Relaxed surfaces of CuTiNi2 (P63/mmc)

Miller indices refer to the conventional cell with roughly a = 2.6 Å, c = 16.5 Å. A slab's termination, or an adsorbate's site, needn't be the most stable one. Unless it was free, the lattice is the bulk crystal's, which may come from another functional.

A (0001) slab (2 Cu, 4 Ni and 2 Ti atoms, net moment 0.9 μB), relaxed in r2SCAN with the first 4 atoms held:
8
Lattice="2.6059 0 0 -1.303 2.2568 0 0 0 29.0986" pbc="T T F"
Ti 0 1.505 11.454
Ni 1.303 0.752 13.541
Cu 0 0 15.557
Ni 0 1.505 17.573
Cu 0 0 7.381
Ni 1.303 0.752 9.38
Ti 1.303 0.752 19.667
Ni 0 1.505 21.705

A (0001) slab with H added as an adsorbate (8 Cu, 1 H, 16 Ni and 8 Ti atoms, net moment 1.5 μB), relaxed in r2SCAN with the first 24 atoms held:
33
Lattice="5.2119 0 0 -2.6059 4.5136 0 0 0 29.0986" pbc="T T F"
Cu 0 0 6.131
Cu 2.606 0 6.131
Cu -1.303 2.257 6.131
Cu 1.303 2.257 6.131
Ni 1.303 0.752 8.13
Ni 3.909 0.752 8.13
Ni 0 3.009 8.13
Ni 2.606 3.009 8.13
Ti 0 1.505 10.204
Ti 2.606 1.505 10.204
Ti -1.303 3.761 10.204
Ti 1.303 3.761 10.204
Ni 1.303 0.752 12.291
Ni 3.909 0.752 12.291
Ni 0 3.009 12.291
Ni 2.606 3.009 12.291
Cu 0 0 14.307
Cu 2.606 0 14.307
Cu -1.303 2.257 14.307
Cu 1.303 2.257 14.307
Ni 0 1.505 16.323
Ni 2.606 1.505 16.323
Ni -1.303 3.761 16.323
Ni 1.303 3.761 16.323
Ti 3.909 0.753 18.398
Ti -0.001 3.008 18.398
Ti 2.607 3.008 18.398
Ti 1.303 0.752 18.47
Ni 1.302 3.761 20.436
Ni -0.055 1.536 20.502
Ni 2.659 1.535 20.502
Ni -1.304 3.698 20.502
H 1.301 0.751 21.058

A (0001) slab with H added as an adsorbate (8 Cu, 1 H, 16 Ni and 8 Ti atoms, net moment 1.5 μB), relaxed in r2SCAN with the first 24 atoms held:
33
Lattice="5.2119 0 0 -2.6059 4.5136 0 0 0 29.0986" pbc="T T F"
Cu 0 0 6.131
Cu 2.606 0 6.131
Cu -1.303 2.257 6.131
Cu 1.303 2.257 6.131
Ni 1.303 0.752 8.13
Ni 3.909 0.752 8.13
Ni 0 3.009 8.13
Ni 2.606 3.009 8.13
Ti 0 1.505 10.204
Ti 2.606 1.505 10.204
Ti -1.303 3.761 10.204
Ti 1.303 3.761 10.204
Ni 1.303 0.752 12.291
Ni 3.909 0.752 12.291
Ni 0 3.009 12.291
Ni 2.606 3.009 12.291
Cu 0 0 14.307
Cu 2.606 0 14.307
Cu -1.303 2.257 14.307
Cu 1.303 2.257 14.307
Ni 0 1.505 16.323
Ni 2.606 1.505 16.323
Ni -1.303 3.761 16.323
Ni 1.303 3.761 16.323
Ti 1.31 0.756 18.433
Ti 3.902 0.756 18.433
Ti 0 3.009 18.364
Ti 2.606 3.001 18.433
Ni 0 1.541 20.501
Ni 2.606 1.505 20.466
Ni -1.271 3.743 20.501
Ni 1.271 3.743 20.501
H 0 0 21.144

A (0001) slab with H added as an adsorbate (8 Cu, 1 H, 16 Ni and 8 Ti atoms, net moment 2 μB), relaxed in r2SCAN with the first 24 atoms held:
33
Lattice="5.2119 0 0 -2.6059 4.5136 0 0 0 29.0986" pbc="T T F"
Ni 0 1.505 6.143
Ni 2.606 1.505 6.143
Ni -1.303 3.761 6.143
Ni 1.303 3.761 6.143
Ti 1.303 0.752 8.182
Ti 3.909 0.752 8.182
Ti 0 3.009 8.182
Ti 2.606 3.009 8.182
Ni 0 1.505 10.275
Ni 2.606 1.505 10.275
Ni -1.303 3.761 10.275
Ni 1.303 3.761 10.275
Cu 0 0 12.291
Cu 2.606 0 12.291
Cu -1.303 2.257 12.291
Cu 1.303 2.257 12.291
Ni 1.303 0.752 14.307
Ni 3.909 0.752 14.307
Ni 0 3.009 14.307
Ni 2.606 3.009 14.307
Ti 0 1.505 16.395
Ti 2.606 1.505 16.395
Ti -1.303 3.761 16.395
Ti 1.303 3.761 16.395
Ni 1.303 0.752 18.533
Ni 3.909 0.771 18.467
Ni -0.016 3 18.467
Ni 2.622 3 18.467
Cu 0.003 0.001 20.508
Cu 2.603 0.001 20.508
Cu -1.303 2.257 20.456
Cu 1.303 2.254 20.508
H 1.303 3.761 21.331

A (0001) slab with OH added as an adsorbate (8 Cu, 1 H, 16 Ni, 1 O and 8 Ti atoms, net moment 3.7 μB), relaxed in r2SCAN with the first 24 atoms held:
34
Lattice="5.2119 0 0 -2.6059 4.5136 0 0 0 29.0986" pbc="T T F"
Cu 0 0 6.131
Cu 2.606 0 6.131
Cu -1.303 2.257 6.131
Cu 1.303 2.257 6.131
Ni 1.303 0.752 8.13
Ni 3.909 0.752 8.13
Ni 0 3.009 8.13
Ni 2.606 3.009 8.13
Ti 0 1.505 10.204
Ti 2.606 1.505 10.204
Ti -1.303 3.761 10.204
Ti 1.303 3.761 10.204
Ni 1.303 0.752 12.291
Ni 3.909 0.752 12.291
Ni 0 3.009 12.291
Ni 2.606 3.009 12.291
Cu 0 0 14.307
Cu 2.606 0 14.307
Cu -1.303 2.257 14.307
Cu 1.303 2.257 14.307
Ni 0 1.505 16.323
Ni 2.606 1.505 16.323
Ni -1.303 3.761 16.323
Ni 1.303 3.761 16.323
Ti 1.3 0.75 18.379
Ti 3.912 0.75 18.379
Ti 2.606 3.013 18.379
Ti 0 3.009 18.483
Ni 2.606 1.505 20.372
Ni 0 1.449 20.471
Ni -1.351 3.789 20.471
Ni 1.352 3.79 20.471
O 0 0 21.916
H 2.605 4.513 22.878

A (0001) slab with OH added as an adsorbate (8 Cu, 1 H, 16 Ni, 1 O and 8 Ti atoms, net moment 2 μB), relaxed in r2SCAN with the first 24 atoms held:
34
Lattice="5.2119 0 0 -2.6059 4.5136 0 0 0 29.0986" pbc="T T F"
Ni 0 1.505 6.143
Ni 2.606 1.505 6.143
Ni -1.303 3.761 6.143
Ni 1.303 3.761 6.143
Ti 1.303 0.752 8.182
Ti 3.909 0.752 8.182
Ti 0 3.009 8.182
Ti 2.606 3.009 8.182
Ni 0 1.505 10.275
Ni 2.606 1.505 10.275
Ni -1.303 3.761 10.275
Ni 1.303 3.761 10.275
Cu 0 0 12.291
Cu 2.606 0 12.291
Cu -1.303 2.257 12.291
Cu 1.303 2.257 12.291
Ni 1.303 0.752 14.307
Ni 3.909 0.752 14.307
Ni 0 3.009 14.307
Ni 2.606 3.009 14.307
Ti 0 1.505 16.395
Ti 2.606 1.505 16.395
Ti -1.303 3.761 16.395
Ti 1.303 3.761 16.395
Ni 3.909 0.748 18.463
Ni 1.304 0.752 18.543
Ni 0.004 3.011 18.463
Ni 2.603 3.011 18.463
Cu -1.302 2.256 20.39
Cu 0.066 0.038 20.527
Cu 2.541 0.038 20.528
Cu 1.304 2.181 20.527
O 1.304 3.761 21.752
H 1.305 3.76 22.713

A (0001) slab with OH added as an adsorbate (8 Cu, 1 H, 16 Ni, 1 O and 8 Ti atoms, net moment 4 μB), relaxed in r2SCAN with the first 24 atoms held:
34
Lattice="5.2119 0 0 -2.6059 4.5136 0 0 0 29.0986" pbc="T T F"
Cu 0 0 6.131
Cu 2.606 0 6.131
Cu -1.303 2.257 6.131
Cu 1.303 2.257 6.131
Ni 1.303 0.752 8.13
Ni 3.909 0.752 8.13
Ni 0 3.009 8.13
Ni 2.606 3.009 8.13
Ti 0 1.505 10.204
Ti 2.606 1.505 10.204
Ti -1.303 3.761 10.204
Ti 1.303 3.761 10.204
Ni 1.303 0.752 12.291
Ni 3.909 0.752 12.291
Ni 0 3.009 12.291
Ni 2.606 3.009 12.291
Cu 0 0 14.307
Cu 2.606 0 14.307
Cu -1.303 2.257 14.307
Cu 1.303 2.257 14.307
Ni 0 1.505 16.323
Ni 2.606 1.505 16.323
Ni -1.303 3.761 16.323
Ni 1.303 3.761 16.323
Ti 1.303 0.75 18.363
Ti 3.909 0.767 18.419
Ti -0.013 2.999 18.419
Ti 2.619 2.999 18.419
Ni 1.303 3.757 20.416
Ni 0.035 1.48 20.463
Ni 2.571 1.48 20.464
Ni -1.303 3.796 20.464
O 1.302 0.745 21.898
H 1.302 0.739 22.86
